Relaxed surfaces of HfC (Fm-3m)

Miller indices refer to the conventional cell with roughly a = 4.6 Å. A slab's termination, or an adsorbate's site, needn't be the most stable one. Unless it was free, the lattice is the bulk crystal's, which may come from another functional.

A (100) slab (7 C and 7 Hf atoms), relaxed in r2SCAN:
14
Lattice="3.2814 0 0 0 3.2814 0 0 0 28.9218" pbc="T T F"
C 1.641 1.641 7.508
Hf 0 0 7.584
C 0 0 9.803
Hf 1.641 1.641 9.844
Hf 0 0 12.148
C 1.641 1.641 12.132
C 0 0 14.461
Hf 1.641 1.641 14.461
Hf 0 0 16.774
C 1.641 1.641 16.79
C 0 0 19.119
Hf 1.641 1.641 19.078
Hf 0 0 21.338
C 1.641 1.641 21.414
